Relaxed structures from a DFT study of interstitial H in amorphous In-Ga oxide (In:Ga = 1:5)

They can include metastable forms and reference structures, such as a clean host or a free molecule. Learned potentials proposed many of the starting structures, and made any amorphous part.

A periodic cell (Ga60HIn12O108, charge +1), relaxed in HSE06:
181
Lattice="13.0567 0 0 0 13.0567 0 0 0 13.0567" pbc="T T T"
Ga 11.395 1.16 0.081
O 5.243 10.676 0.093
O 12.542 10.32 0.225
O 12.619 2.52 0.346
Ga 9.539 5.283 0.36
O 6.086 5.564 0.436
In 1.112 11.58 0.442
O 1.774 0.515 0.57
In 7.198 10.503 0.719
Ga 6.338 1.377 0.801
O 4.606 0.484 0.92
Ga 12.158 4.207 0.887
O 12.931 7.532 0.915
O 9.927 8.681 0.99
Ga 2.28 4.106 1.205
O 3.333 5.561 1.22
O 10.831 0.344 1.612
O 0.618 4.906 1.591
Ga 3.034 8.775 1.567
Ga 9.658 11.934 1.569
Ga 3.038 1.08 1.743
O 10.603 4.466 1.831
O 8.607 6.235 1.775
O 2.276 10.382 1.816
O 4.569 7.808 1.855
In 11.689 9.268 1.883
Ga 6.829 5.531 2.117
O 7.932 11.984 2.209
O 2.956 2.795 2.303
Ga 8.85 7.979 2.338
O 7.34 9.068 2.289
Ga 0.549 6.703 2.379
O 6.773 1.545 2.551
O 2.127 7.611 2.72
O 10.77 11.011 2.663
O 0.33 11.892 2.66
O 7.667 4.061 2.889
Ga 3.467 6.327 2.918
Ga 5.834 8.341 3.076
Ga 11.774 12.626 3.15
O 5.142 4.541 3.298
Ga 1.134 10.377 3.291
O 2.681 0.32 3.431
O 13.024 8.932 3.438
Ga 7.186 13.014 3.495
In 9.561 4.428 3.58
O 6.561 6.709 3.563
O 10.112 8.125 3.625
O 12.646 1.315 3.706
Ga 6.337 3.026 3.703
O 2.34 4.937 3.655
O 5.577 12.187 3.796
Ga 3.512 3.505 4.076
O 12.997 6.291 4.065
O 4.779 9.425 4.099
O 4.762 2.06 4.345
Ga 4.288 0.315 4.369
Ga 1.253 1.043 4.407
O 4.045 6.966 4.607
O 9.732 2.646 4.702
Ga 0.807 4.681 4.702
O 2.161 10.204 4.735
O 10.785 12.981 4.708
Ga 5.393 5.686 4.894
Ga 11.395 1.889 4.978
O 1.874 2.724 4.973
O 12.183 3.857 4.985
O 7.755 0.592 5.125
Ga 3.222 8.646 5.126
Ga 12.995 7.832 5.164
Ga 5.113 10.837 5.207
Ga 10.046 8.858 5.26
O 9.651 5.42 5.423
O 6.89 3.283 5.502
O 4.325 4.311 5.699
O 9.208 10.423 5.688
O 11.815 9.163 5.798
O 0.979 0.008 5.936
Ga 8.361 2.233 5.889
O 1.693 7.765 5.926
O 4.09 12.343 5.85
O 6.687 10.86 6.141
Ga 10.047 12.027 6.066
Ga 11.335 4.984 6.237
O 6.5 6.254 6.281
O 1.529 4.887 6.46
Ga 8.36 6.174 6.541
O 8.804 7.999 6.46
O 3.89 9.774 6.514
In 2.249 11.401 6.462
O 12.125 6.636 6.611
Ga 5.279 3.026 6.704
O 11.45 1.472 6.802
Ga 2.121 3.175 6.826
In 6.897 12.773 6.911
Ga 7.826 9.587 6.956
Ga 2.114 6.484 7.192
O 3.595 2.291 7.285
Ga 13.045 0.688 7.364
O 5.962 1.419 7.447
Ga 12.13 10.053 7.413
O 8.915 12.818 7.36
O 11.141 11.579 7.542
O 0.846 10.321 7.634
O 8.785 2.6 7.685
Ga 5.612 7.086 7.667
O 6.225 8.788 7.738
O 0.814 2.35 7.784
O 11.315 4.226 7.85
O 3.849 6.435 7.852
Ga 10.636 2.599 8.185
O 8.361 5.316 8.158
O 5.748 4 8.28
Ga 12.186 7.01 8.444
In 4.632 10.124 8.405
O 3.003 12.091 8.364
In 4.212 0.716 8.517
O 11.401 8.732 8.548
O 8.8 10.201 8.511
O 5.675 12 8.502
O 0.969 6.645 8.703
Ga 7.513 3.655 8.838
Ga 9.483 11.927 8.862
O 0.336 12.92 8.931
Ga 4.534 5.049 9.278
O 5.793 6.524 9.434
Ga 0.333 2.565 9.527
O 2.772 4.357 9.48
Ga 9.775 8.964 9.454
In 1.566 11.071 9.491
O 11.688 1.819 9.566
O 3.102 9.662 9.742
H 6.505 5.898 9.825
O 11.096 6.343 9.765
O 8.276 7.92 9.898
Ga 1.471 5.544 10.106
In 8.993 5.946 10.06
O 4.49 2.014 10.203
Ga 6.351 11.714 10.193
O 8.018 12.326 10.164
O 7.565 2.288 10.277
O 9.912 3.869 10.26
O 0.109 4.275 10.264
O 5.822 9.977 10.306
Ga 12.171 12.877 10.305
O 10.427 12.354 10.367
O 7.239 4.862 10.502
O 1.641 1.947 10.656
Ga 11.478 4.777 10.682
O 12.963 11.116 10.666
Ga 6.714 8.43 10.873
Ga 3.241 3.162 10.982
O 0.122 8.255 11.113
O 5.218 12.811 11.137
Ga 6.063 1.523 11.151
O 4.602 4.671 11.227
O 10.426 9.311 11.156
Ga 8.962 2.818 11.44
Ga 12.219 9.709 11.539
In 3.922 9.561 11.633
O 1.969 6.104 11.748
O 5.141 7.857 11.661
Ga 8.918 12.805 11.71
O 12.682 0.386 12.038
O 9.862 1.357 12.133
O 9.249 6.567 12.09
O 2.794 11.395 12.141
Ga 6.537 4.366 12.18
Ga 9.363 8.369 12.348
O 7.672 9.063 12.325
Ga 1.048 1.738 12.415
O 7.279 0.57 12.506
O 11.288 4.921 12.502
Ga 1.01 7.532 12.467
In 4.187 6.319 12.589
O 5.812 2.691 12.651
O 2.371 3.146 12.688
Ga 4.358 12.225 12.692
O 8.381 3.913 12.809
O 2.681 8.341 12.879
O 9.058 11.454 12.967

A periodic cell (Ga60HIn12O108, charge +1), relaxed in r2SCAN:
181
Lattice="13.0567 0 0 0 13.0567 0 0 0 13.0567" pbc="T T T"
O 5.193 10.684 0.002
Ga 11.405 1.094 0.05
O 12.482 10.273 0.188
O 12.611 2.477 0.272
Ga 9.638 5.309 0.383
In 1.032 11.572 0.417
O 1.779 0.495 0.591
O 6.07 5.575 0.619
In 7.158 10.404 0.601
Ga 6.308 1.294 0.802
Ga 12.207 4.168 0.832
O 4.586 0.437 0.884
O 12.836 7.438 0.914
O 9.849 8.696 0.938
Ga 2.337 4.03 1.215
O 3.372 5.493 1.272
Ga 9.605 11.897 1.544
O 10.81 0.301 1.581
O 0.667 4.819 1.57
Ga 2.96 8.762 1.555
Ga 3.049 1.037 1.765
O 10.692 4.479 1.828
O 8.679 6.21 1.837
O 2.257 10.393 1.773
O 4.531 7.854 1.85
In 11.654 9.23 1.86
O 7.853 11.99 2.136
Ga 6.889 5.569 2.239
O 7.292 9.03 2.232
O 3.079 2.76 2.336
Ga 8.835 7.995 2.33
Ga 0.493 6.581 2.363
O 6.649 1.51 2.571
O 2.038 7.559 2.635
O 10.709 10.977 2.65
O 0.298 11.85 2.608
O 7.717 4.023 2.845
Ga 3.393 6.335 2.923
Ga 5.798 8.33 3.108
Ga 11.755 12.587 3.129
Ga 1.16 10.377 3.3
O 5.157 4.488 3.415
O 13.005 8.959 3.414
O 2.692 0.325 3.47
Ga 7.115 12.948 3.479
In 9.615 4.482 3.56
O 6.596 6.729 3.644
O 10.113 8.078 3.614
O 12.674 1.283 3.672
Ga 6.373 3.037 3.673
O 2.333 4.94 3.686
O 5.479 12.162 3.768
O 12.96 6.208 4.063
Ga 3.482 3.521 4.157
O 4.894 9.356 4.292
Ga 4.27 0.33 4.432
Ga 1.281 1.136 4.431
O 9.792 2.601 4.548
O 4.053 6.953 4.522
O 4.81 2.078 4.596
O 2.265 10.237 4.693
O 10.774 12.953 4.69
Ga 0.864 4.568 4.816
Ga 11.455 1.888 4.944
O 1.876 2.789 4.992
O 12.185 3.819 5.034
Ga 5.357 5.697 4.954
Ga 12.941 7.832 5.043
O 7.674 0.606 5.083
Ga 3.308 8.576 5.345
Ga 10.019 8.739 5.292
Ga 5.141 10.885 5.269
O 6.977 3.331 5.457
O 9.605 5.34 5.486
Ga 8.44 2.204 5.721
O 9.203 10.343 5.66
O 4.304 4.34 5.844
O 1.575 7.846 5.807
O 11.778 9.134 5.766
O 1.053 0.04 5.927
Ga 10.057 11.956 6.03
O 4.198 12.497 6
O 6.755 11.005 6.117
Ga 11.328 4.965 6.261
Ga 5.258 2.856 6.439
O 6.44 6.237 6.361
In 2.262 11.425 6.433
O 8.792 7.911 6.518
O 3.887 9.974 6.527
O 1.603 4.949 6.556
Ga 8.287 6.077 6.612
O 12.094 6.618 6.596
O 11.582 1.445 6.762
Ga 7.838 9.634 6.924
In 6.909 12.883 6.961
Ga 2.021 6.662 7.141
O 3.729 7.323 7.164
O 3.683 2.215 7.332
O 8.936 12.766 7.324
Ga 0.142 0.744 7.372
Ga 2.347 3.482 7.423
Ga 12.142 10.02 7.372
O 8.968 2.442 7.509
O 11.135 11.534 7.525
O 6.332 1.764 7.574
Ga 5.503 7.284 7.576
O 6.235 8.951 7.633
O 0.857 10.293 7.583
O 0.907 2.402 7.857
O 11.333 4.208 7.886
Ga 10.759 2.523 8.108
O 8.163 5.021 8.164
Ga 12.143 7.007 8.422
In 4.577 10.164 8.433
O 2.986 12.006 8.432
Ga 7.511 3.168 8.487
O 11.421 8.736 8.536
O 8.803 10.161 8.511
O 5.645 12.17 8.511
In 4.103 0.65 8.647
O 5.673 3.963 8.611
O 0.945 6.722 8.697
Ga 9.521 11.859 8.819
O 0.371 12.89 8.918
H 5.151 3.22 9.029
O 2.587 4.252 9.26
O 5.708 6.945 9.358
Ga 9.765 8.857 9.4
In 1.512 10.961 9.496
O 11.692 1.786 9.58
Ga 0.302 2.611 9.571
O 10.956 6.372 9.685
O 3.047 9.559 9.743
O 8.275 7.813 9.779
Ga 5.49 5.266 9.959
Ga 1.461 5.543 10.036
In 8.8 5.811 10.03
O 4.536 2.145 10.145
O 7.994 12.34 10.114
O 7.572 2.334 10.243
O 5.776 9.989 10.246
Ga 6.325 11.73 10.198
O 9.877 3.904 10.296
O 0.044 4.315 10.269
O 10.418 12.338 10.342
Ga 12.177 12.84 10.269
O 1.652 1.934 10.64
O 12.869 11.046 10.601
Ga 11.422 4.876 10.664
Ga 6.608 8.294 10.652
Ga 3.161 3.26 10.895
O 7.035 5.025 10.907
O 0.046 8.188 11.097
O 10.358 9.27 11.117
O 5.139 12.873 11.08
Ga 6.073 1.564 11.166
O 4.338 4.743 11.283
Ga 8.996 2.788 11.433
Ga 12.14 9.649 11.511
In 3.879 9.517 11.633
O 1.893 6.04 11.724
O 5.126 7.843 11.726
Ga 8.93 12.756 11.655
O 12.717 0.296 12.033
O 9.87 1.306 12.096
O 9.216 6.504 12.077
O 7.593 9.01 12.141
O 2.713 11.385 12.07
Ga 9.278 8.319 12.287
Ga 1.079 1.702 12.409
O 7.261 0.575 12.451
O 11.343 4.983 12.497
Ga 0.922 7.452 12.458
Ga 6.735 4.323 12.572
Ga 4.271 12.219 12.631
O 5.828 2.7 12.705
O 2.389 3.106 12.681
In 4.129 6.373 12.682
O 8.523 3.826 12.914
O 2.615 8.273 12.869
O 9.018 11.414 12.925

A periodic cell (Ga60HIn12O108, charge +1), relaxed in HSE06:
181
Lattice="13.0567 0 0 0 13.0567 0 0 0 13.0567" pbc="T T T"
Ga 11.394 1.099 0.048
O 12.522 10.285 0.186
O 12.598 2.476 0.295
Ga 9.632 5.311 0.384
In 1.075 11.559 0.462
O 1.763 0.499 0.59
O 6.057 5.565 0.62
In 7.175 10.39 0.602
Ga 6.309 1.305 0.8
O 4.588 0.449 0.89
Ga 12.195 4.163 0.858
O 12.855 7.449 0.915
O 9.871 8.69 0.934
Ga 2.336 4.047 1.209
O 3.361 5.517 1.26
Ga 9.603 11.905 1.543
O 10.813 0.296 1.577
O 0.662 4.821 1.569
Ga 2.96 8.75 1.558
Ga 3.042 1.057 1.746
O 10.68 4.492 1.845
O 8.66 6.229 1.804
In 11.672 9.241 1.838
O 2.265 10.376 1.805
O 4.531 7.865 1.872
O 7.863 11.986 2.147
Ga 6.892 5.585 2.23
O 7.296 9.029 2.23
O 3.082 2.774 2.318
Ga 8.843 8 2.321
Ga 0.495 6.58 2.362
O 6.662 1.515 2.567
O 2.036 7.557 2.635
O 10.72 10.974 2.622
O 0.303 11.829 2.629
O 7.715 4.04 2.841
Ga 3.392 6.34 2.924
Ga 5.801 8.339 3.118
Ga 11.756 12.574 3.127
Ga 1.159 10.352 3.32
O 2.697 0.342 3.449
O 5.154 4.482 3.413
O 12.991 8.952 3.412
Ga 7.121 12.951 3.478
In 9.604 4.452 3.567
O 6.581 6.727 3.639
O 10.087 8.071 3.624
O 12.672 1.264 3.676
Ga 6.373 3.043 3.66
O 2.338 4.94 3.68
O 5.495 12.161 3.774
Ga 3.485 3.52 4.145
O 12.971 6.203 4.061
O 4.913 9.349 4.325
Ga 4.269 0.319 4.409
Ga 1.285 1.132 4.421
O 4.048 6.952 4.525
O 4.806 2.065 4.586
O 9.794 2.588 4.556
O 2.263 10.22 4.709
O 10.777 12.93 4.69
Ga 0.874 4.557 4.814
Ga 11.458 1.878 4.937
Ga 5.352 5.696 4.949
O 1.875 2.787 4.961
O 12.192 3.814 5.027
Ga 12.937 7.819 5.043
O 7.682 0.587 5.089
Ga 10 8.731 5.293
Ga 5.143 10.886 5.281
O 6.979 3.31 5.436
Ga 3.313 8.571 5.368
O 9.598 5.331 5.474
Ga 8.434 2.187 5.72
O 9.184 10.332 5.663
O 4.318 4.327 5.83
O 1.569 7.841 5.812
O 11.763 9.109 5.766
O 1.07 0.052 5.926
Ga 10.045 11.942 6.027
O 4.175 12.48 5.968
Ga 11.324 4.958 6.242
O 6.739 11.01 6.159
Ga 5.256 2.837 6.411
O 6.435 6.235 6.358
In 2.262 11.427 6.425
O 8.781 7.902 6.52
O 3.882 9.977 6.546
O 1.625 4.939 6.551
Ga 8.282 6.07 6.607
O 12.095 6.6 6.591
O 11.598 1.445 6.749
Ga 7.833 9.627 6.938
In 6.915 12.886 6.977
Ga 2.017 6.656 7.136
O 3.725 7.319 7.163
O 3.69 2.224 7.341
O 8.933 12.752 7.329
Ga 0.157 0.758 7.365
Ga 2.353 3.487 7.449
Ga 12.131 10.004 7.362
O 8.967 2.433 7.503
O 11.116 11.508 7.516
O 6.341 1.77 7.551
Ga 5.499 7.28 7.578
O 6.227 8.946 7.639
O 0.842 10.31 7.566
O 0.912 2.41 7.867
O 11.313 4.203 7.862
Ga 10.761 2.518 8.085
O 8.163 5.016 8.162
Ga 12.136 6.989 8.412
In 4.586 10.175 8.435
O 2.963 12.037 8.415
Ga 7.513 3.165 8.481
O 11.421 8.719 8.527
O 8.813 10.146 8.517
O 5.626 12.194 8.521
O 5.681 3.956 8.627
In 4.083 0.659 8.653
O 0.939 6.709 8.688
Ga 9.523 11.845 8.817
O 0.351 12.897 8.907
H 5.154 3.217 9.025
O 2.576 4.253 9.272
O 5.712 6.936 9.356
Ga 9.776 8.848 9.41
In 1.496 10.974 9.46
O 11.685 1.798 9.559
Ga 0.286 2.625 9.573
O 10.955 6.364 9.681
O 8.283 7.81 9.795
O 3.059 9.625 9.755
Ga 5.498 5.262 9.962
Ga 1.449 5.546 10.039
In 8.797 5.808 10.027
O 7.991 12.326 10.117
O 4.52 2.133 10.153
O 7.566 2.339 10.241
O 5.786 9.994 10.24
Ga 6.318 11.739 10.201
O 9.871 3.921 10.32
O 0.026 4.329 10.264
O 10.414 12.347 10.332
Ga 12.171 12.851 10.264
O 1.631 1.956 10.649
O 12.88 11.061 10.593
Ga 11.413 4.889 10.69
Ga 6.612 8.3 10.659
Ga 3.154 3.26 10.901
O 7.038 5.034 10.916
O 0.059 8.207 11.107
O 10.378 9.266 11.12
O 5.152 12.877 11.098
Ga 6.071 1.57 11.169
O 4.334 4.749 11.276
Ga 8.988 2.791 11.434
Ga 12.16 9.668 11.51
In 3.882 9.527 11.639
O 1.893 6.056 11.714
O 5.116 7.851 11.717
Ga 8.924 12.76 11.65
O 12.697 0.334 12.011
O 9.86 1.31 12.095
O 9.243 6.501 12.066
O 2.746 11.377 12.133
O 7.605 8.992 12.152
Ga 9.294 8.311 12.284
Ga 1.059 1.708 12.412
O 7.263 0.595 12.452
O 11.343 4.976 12.52
Ga 0.934 7.465 12.459
Ga 6.737 4.326 12.574
O 5.832 2.705 12.702
O 2.378 3.11 12.682
In 4.134 6.371 12.67
Ga 4.304 12.216 12.651
O 8.519 3.829 12.915
O 2.625 8.283 12.87
O 9.004 11.427 12.928
O 5.233 10.685 13.05

A periodic cell (Ga60HIn12O108, charge -1), relaxed in r2SCAN:
181
Lattice="13.0567 0 0 0 13.0567 0 0 0 13.0567" pbc="T T T"
Ga 11.449 1.113 0.124
O 5.167 10.613 0.12
O 12.467 10.308 0.244
O 12.642 2.516 0.304
Ga 9.585 5.322 0.393
In 1.046 11.61 0.42
O 6.061 5.552 0.491
O 1.875 0.522 0.641
In 7.198 10.48 0.578
Ga 6.397 1.204 0.937
Ga 12.184 4.207 0.879
O 12.939 7.477 0.943
O 9.864 8.573 0.858
O 4.641 0.417 1.028
Ga 2.271 4.111 1.106
O 3.246 5.616 1.135
O 0.634 4.889 1.591
Ga 3.07 8.765 1.554
Ga 9.694 11.869 1.594
O 10.858 0.311 1.651
O 10.642 4.463 1.841
O 8.602 6.169 1.849
O 4.623 7.801 1.835
O 2.259 10.366 1.756
Ga 3.101 1.082 1.906
In 11.608 9.171 1.857
Ga 6.663 5.624 2.237
O 7.334 9.103 2.192
O 7.954 11.904 2.207
O 2.875 2.849 2.273
Ga 8.792 7.966 2.268
Ga 0.607 6.677 2.428
O 7.062 1.47 2.606
O 0.354 11.901 2.615
O 2.183 7.616 2.737
O 10.801 10.978 2.719
O 7.538 4.122 2.933
Ga 3.565 6.311 2.886
Ga 5.835 8.448 3.067
O 5.025 4.995 3.204
Ga 1.095 10.328 3.208
Ga 11.832 12.645 3.182
O 12.996 8.875 3.387
In 9.499 4.553 3.512
O 10.118 8.217 3.495
O 2.814 0.437 3.622
O 6.699 6.901 3.644
Ga 7.334 12.913 3.568
O 12.752 1.36 3.696
Ga 6.489 2.89 3.74
O 2.35 5.03 3.706
O 4.793 2.223 3.922
O 4.725 9.563 3.97
O 5.653 12.379 3.993
Ga 3.47 3.58 4.069
O 12.997 6.247 4.092
Ga 1.348 1.174 4.496
O 9.842 2.719 4.597
O 4.053 7.093 4.621
Ga 4.45 0.559 4.727
O 2.083 10.183 4.676
O 10.887 13.051 4.735
Ga 0.893 4.639 4.832
Ga 5.397 5.854 4.927
Ga 11.528 1.994 4.964
O 8.073 0.489 5.147
O 1.944 2.843 5.063
O 12.238 3.862 5.088
Ga 12.908 7.827 5.133
Ga 3.148 8.655 5.095
Ga 9.998 9.052 5.094
Ga 5.027 10.89 5.173
O 9.661 5.506 5.331
O 7.02 3.151 5.524
O 4.478 4.328 5.636
O 9.16 10.599 5.58
O 11.753 9.23 5.716
Ga 8.574 2.196 5.801
O 3.891 12.242 5.803
O 1.576 7.85 5.895
O 0.974 0.064 5.963
O 6.618 10.911 6.126
Ga 10.008 12.163 6.065
Ga 11.271 5.023 6.248
O 8.722 8.16 6.207
O 6.493 6.277 6.347
O 5.395 1.158 6.408
In 2.126 11.354 6.408
Ga 8.378 6.343 6.464
O 3.842 9.758 6.464
O 1.602 5.011 6.568
O 12.056 6.678 6.595
Ga 5.329 3.077 6.685
O 11.497 1.517 6.809
Ga 7.782 9.653 6.899
In 6.886 12.822 6.87
Ga 2.076 6.692 7.229
Ga 0.038 0.744 7.398
Ga 2.205 3.524 7.444
Ga 12.056 10.064 7.36
O 3.678 2.502 7.513
O 11.093 11.604 7.542
O 8.879 12.837 7.451
O 8.983 2.533 7.62
O 0.776 10.291 7.617
O 3.781 6.863 7.73
Ga 5.552 7.179 7.696
O 6.233 8.88 7.736
O 0.838 2.383 7.888
O 11.457 4.272 7.879
O 8.789 5.529 7.968
Ga 10.786 2.645 8.219
H 6.756 1.201 8.343
O 6.136 3.766 8.299
In 4.12 0.684 8.433
Ga 12.106 6.986 8.439
In 4.545 10.138 8.356
O 8.818 10.158 8.448
O 2.955 12.04 8.351
O 11.397 8.741 8.508
O 5.624 12.117 8.501
Ga 7.488 2.545 8.734
O 0.893 6.702 8.726
Ga 9.484 11.86 8.879
O 0.312 12.882 8.934
O 2.448 4.181 9.313
O 6.082 6.651 9.379
Ga 9.784 8.899 9.406
In 1.496 11.033 9.49
O 11.712 1.811 9.646
Ga 0.337 2.619 9.64
Ga 5.663 4.905 9.739
O 3.02 9.63 9.721
O 11.001 6.425 9.793
In 8.755 5.831 9.944
O 8.335 7.903 9.929
Ga 1.423 5.535 10.061
O 4.579 1.978 10.181
O 5.727 9.944 10.241
Ga 6.287 11.678 10.192
O 7.998 12.167 10.223
O 9.901 3.857 10.281
Ga 12.172 12.868 10.333
O 0.021 4.302 10.381
O 10.406 12.389 10.378
O 7.681 2.027 10.51
O 1.659 1.83 10.655
Ga 11.397 4.898 10.71
Ga 6.601 8.271 10.653
O 12.889 11.083 10.67
Ga 3.211 3.155 10.795
O 7.169 4.633 10.783
O 4.45 4.616 11.107
O 0.078 8.238 11.143
O 10.374 9.304 11.127
O 5.166 12.746 11.209
Ga 6.026 1.41 11.303
Ga 9.075 2.798 11.52
O 5.057 7.803 11.585
In 3.881 9.539 11.606
Ga 12.147 9.676 11.568
O 1.954 6.096 11.693
Ga 8.925 12.746 11.728
O 9.106 6.453 12.047
O 12.751 0.295 12.11
O 2.732 11.4 12.119
O 9.893 1.291 12.207
Ga 9.228 8.287 12.2
O 7.543 9.01 12.178
Ga 1.141 1.712 12.457
Ga 6.751 4.235 12.536
O 11.295 5.004 12.54
In 4.123 6.262 12.485
Ga 0.993 7.504 12.48
O 7.251 0.354 12.614
O 2.387 3.178 12.58
O 5.893 2.592 12.807
Ga 4.282 12.181 12.778
O 2.659 8.324 12.873
O 8.534 3.792 12.991
O 9.129 11.38 12.973

A periodic cell (Ga60HIn12O108, charge -1), relaxed in HSE06:
181
Lattice="13.0567 0 0 0 13.0567 0 0 0 13.0567" pbc="T T T"
Ga 11.44 1.106 0.112
O 5.21 10.624 0.104
O 12.514 10.302 0.235
O 12.627 2.507 0.311
Ga 9.586 5.316 0.405
O 6.062 5.551 0.499
In 1.087 11.594 0.464
O 1.852 0.527 0.649
In 7.213 10.452 0.58
Ga 6.395 1.225 0.924
Ga 12.176 4.188 0.903
O 9.88 8.572 0.869
O 4.644 0.431 1.018
O 12.947 7.472 0.952
Ga 2.283 4.12 1.098
O 3.247 5.63 1.116
O 10.856 0.302 1.637
O 0.636 4.872 1.587
Ga 3.05 8.751 1.552
Ga 9.688 11.87 1.581
O 4.61 7.817 1.847
In 11.628 9.174 1.845
O 2.27 10.358 1.792
Ga 3.101 1.093 1.887
O 10.634 4.455 1.861
O 8.6 6.167 1.853
O 2.916 2.861 2.248
Ga 6.658 5.623 2.243
O 7.338 9.088 2.188
O 7.958 11.896 2.206
Ga 8.804 7.961 2.271
Ga 0.608 6.647 2.424
O 7.054 1.473 2.596
O 0.354 11.883 2.632
O 2.168 7.599 2.718
O 10.808 10.972 2.68
Ga 3.563 6.316 2.879
O 7.529 4.128 2.957
Ga 5.834 8.449 3.066
O 5.016 5.007 3.198
Ga 1.099 10.318 3.234
Ga 11.823 12.629 3.173
O 12.986 8.885 3.393
In 9.487 4.54 3.522
O 10.108 8.21 3.509
O 2.818 0.453 3.601
O 6.683 6.9 3.641
Ga 7.333 12.915 3.552
O 12.743 1.337 3.695
O 2.354 5.029 3.691
Ga 6.494 2.88 3.752
O 4.8 2.224 3.933
O 4.753 9.553 4.005
O 5.663 12.38 3.994
Ga 3.48 3.584 4.052
O 13.008 6.239 4.093
Ga 1.348 1.174 4.476
O 9.844 2.711 4.601
O 4.039 7.098 4.617
Ga 4.451 0.555 4.712
O 2.088 10.173 4.696
O 10.878 13.022 4.729
Ga 0.912 4.618 4.829
Ga 5.385 5.865 4.923
Ga 11.529 1.986 4.951
O 1.938 2.845 5.008
O 8.059 0.485 5.136
O 12.248 3.855 5.073
Ga 12.916 7.82 5.125
Ga 3.161 8.658 5.131
Ga 9.994 9.011 5.119
Ga 5.041 10.894 5.18
O 9.651 5.489 5.339
O 7.024 3.126 5.53
O 4.495 4.322 5.618
O 9.155 10.561 5.586
O 11.749 9.203 5.727
Ga 8.577 2.175 5.797
O 3.891 12.238 5.773
O 1.573 7.851 5.901
O 0.998 0.085 5.961
O 6.621 10.914 6.147
Ga 10.005 12.127 6.056
Ga 11.285 5.017 6.218
O 8.729 8.133 6.246
O 6.483 6.287 6.34
O 5.381 1.151 6.42
In 2.135 11.37 6.403
Ga 8.368 6.317 6.486
O 3.842 9.779 6.484
O 1.623 5 6.564
O 12.061 6.665 6.59
Ga 5.322 3.073 6.683
O 11.526 1.515 6.788
Ga 7.786 9.644 6.909
In 6.878 12.824 6.866
Ga 2.069 6.687 7.225
Ga 0.07 0.769 7.392
Ga 12.056 10.049 7.361
O 8.869 12.812 7.429
O 3.672 2.511 7.51
Ga 2.211 3.546 7.5
O 11.074 11.574 7.535
O 8.99 2.502 7.612
O 0.771 10.32 7.604
O 3.774 6.898 7.696
Ga 5.549 7.179 7.696
O 6.23 8.879 7.731
O 0.834 2.411 7.906
O 11.416 4.273 7.851
O 8.684 5.482 7.999
Ga 10.798 2.633 8.18
H 6.752 1.205 8.34
O 6.122 3.757 8.307
O 2.928 12.094 8.327
In 4.122 0.699 8.428
Ga 12.102 6.973 8.43
In 4.563 10.137 8.361
O 11.392 8.726 8.506
O 8.818 10.148 8.463
O 5.607 12.118 8.503
Ga 7.495 2.559 8.717
O 0.888 6.69 8.72
Ga 9.478 11.855 8.867
O 0.293 12.899 8.927
O 2.453 4.199 9.334
O 6.035 6.669 9.391
Ga 9.787 8.894 9.418
In 1.492 11.065 9.457
O 11.693 1.826 9.625
Ga 0.31 2.624 9.653
Ga 5.678 4.912 9.743
O 3.04 9.706 9.733
O 11 6.409 9.782
O 8.338 7.889 9.936
In 8.777 5.828 9.958
Ga 1.414 5.545 10.072
O 4.558 1.967 10.186
O 5.742 9.944 10.243
Ga 6.286 11.683 10.186
O 7.992 12.182 10.21
O 9.901 3.883 10.325
Ga 12.162 12.861 10.327
O 0.012 4.316 10.377
O 10.398 12.389 10.363
O 7.668 2.063 10.498
O 12.895 11.081 10.642
O 1.637 1.851 10.662
Ga 11.396 4.911 10.745
Ga 6.604 8.269 10.666
Ga 3.206 3.156 10.806
O 7.17 4.67 10.798
O 4.454 4.617 11.102
O 10.39 9.295 11.133
O 0.069 8.224 11.154
O 5.186 12.756 11.213
Ga 6.028 1.426 11.293
Ga 9.066 2.802 11.525
O 5.053 7.819 11.607
In 3.885 9.551 11.613
Ga 12.169 9.682 11.559
O 1.962 6.115 11.689
Ga 8.913 12.754 11.716
O 12.733 0.313 12.086
O 9.14 6.451 12.056
O 9.887 1.292 12.195
Ga 9.25 8.28 12.209
O 7.562 8.989 12.185
O 2.763 11.4 12.172
Ga 1.124 1.709 12.458
Ga 6.754 4.245 12.539
In 4.13 6.255 12.468
Ga 0.995 7.512 12.488
O 7.259 0.398 12.602
O 2.377 3.176 12.581
O 11.305 5.006 12.572
O 5.891 2.607 12.796
Ga 4.32 12.184 12.78
O 2.643 8.359 12.867
O 8.53 3.795 12.997
O 9.104 11.392 12.966
